Relaxed structures from a DFT study of the reaction BH2* → BH* + H* (decomposition of an adsorbed fragment; the group's H moves to a surface Si atom that is two bonds from its site) at two neighbouring top atoms (Si-BH2 and bare Si) on otherwise H-covered 4H-SiC(0001)

They can include metastable forms and reference structures, such as a clean host or a free molecule. Learned potentials proposed many of the starting structures, and made any amorphous part.

A slab (BC48H24Si48, net moment 1 μB), relaxed in r2SCAN+rVV10 with the first 36 atoms held:
121
Lattice="10.6518 0 0 -5.3259 9.2247 0 0 0 25" pbc="T T F"
H 1.775 0 6
H 7.101 0 6
H -0.888 1.538 6
H 4.438 1.538 6
H 1.775 3.075 6
H 7.101 3.075 6
H -0.888 4.612 6
H 4.438 4.612 6
H -3.551 6.15 6
H 1.775 6.15 6
H -0.888 7.687 6
H 4.438 7.687 6
C 1.775 0 7.08
C 7.101 0 7.08
C -0.888 1.538 7.08
C 4.438 1.538 7.08
C 1.775 3.075 7.08
C 7.101 3.075 7.08
C -0.888 4.612 7.08
C 4.438 4.612 7.08
C -3.551 6.15 7.08
C 1.775 6.15 7.08
C -0.888 7.687 7.08
C 4.438 7.687 7.08
Si 3.551 0 7.707
Si 8.877 0 7.707
Si 0.888 1.538 7.707
Si 6.213 1.538 7.707
Si -1.775 3.075 7.707
Si 3.551 3.075 7.707
Si 0.888 4.612 7.707
Si 6.213 4.612 7.707
Si -1.775 6.15 7.707
Si 3.551 6.15 7.707
Si -4.438 7.687 7.707
Si 0.888 7.687 7.707
C 3.551 0 9.589
C 8.876 0 9.588
C 0.887 1.538 9.589
C 6.214 1.538 9.588
C -1.776 3.075 9.588
C 3.55 3.075 9.589
C 0.888 4.613 9.588
C 6.214 4.612 9.589
C 3.55 6.15 9.589
C -1.775 6.15 9.589
C -4.438 7.687 9.589
C 0.887 7.687 9.589
Si 0 -0.001 10.221
Si 5.327 0 10.222
Si 2.663 1.538 10.223
Si 7.989 1.538 10.223
Si 0 3.076 10.222
Si 5.326 3.075 10.223
Si -2.663 4.613 10.222
Si 2.663 4.612 10.224
Si 0 6.149 10.225
Si 5.325 6.15 10.222
Si -2.663 7.687 10.223
Si 2.663 7.687 10.222
C 5.328 0 12.111
C 2.662 1.538 12.113
C 7.989 1.538 12.113
C -0.001 3.077 12.11
C 5.325 3.075 12.113
C -2.662 4.613 12.112
C 2.663 4.612 12.114
C 0.001 6.148 12.116
C 5.325 6.149 12.112
C -2.662 7.687 12.116
C 2.662 7.686 12.112
C 5.325 9.223 12.11
Si 3.551 0.002 12.736
Si 0.885 1.538 12.734
Si 6.213 1.538 12.741
Si -1.775 3.076 12.739
Si 3.549 3.076 12.745
Si 0.89 4.609 12.748
Si 6.215 4.612 12.738
Si -1.774 6.149 12.743
Si 3.55 6.15 12.741
Si -4.439 7.688 12.738
Si 0.888 7.687 12.74
Si 3.55 9.223 12.738
C 3.56 0.003 14.626
C 0.877 1.544 14.612
C 6.214 1.538 14.629
C -1.775 3.077 14.623
C 3.552 3.077 14.628
C 0.89 4.611 14.635
C 6.216 4.614 14.62
C -1.775 6.15 14.632
C 3.551 6.15 14.626
C 0.887 7.688 14.624
C 6.21 7.682 14.631
C 3.549 9.223 14.622
Si 1.773 0.012 15.2
Si 7.101 -0.001 15.243
Si 4.439 1.544 15.244
Si 9.759 1.536 15.239
Si 7.102 3.078 15.242
Si -0.885 4.61 15.244
Si 4.443 4.615 15.242
Si 7.102 6.147 15.248
Si 1.776 6.152 15.245
Si -0.885 7.687 15.248
Si 4.434 7.688 15.248
Si 1.775 3.064 15.295
H 4.415 1.548 16.74
H 9.742 1.531 16.728
H 7.103 3.082 16.733
H -0.879 4.597 16.74
H 4.474 4.629 16.73
H 7.098 6.142 16.739
H 1.774 6.171 16.736
H -0.883 7.691 16.739
H 4.432 7.691 16.738
H 1.778 9.222 16.735
B 1.806 2.969 17.315
H 1.199 2.12 17.894
H 2.432 3.743 17.972
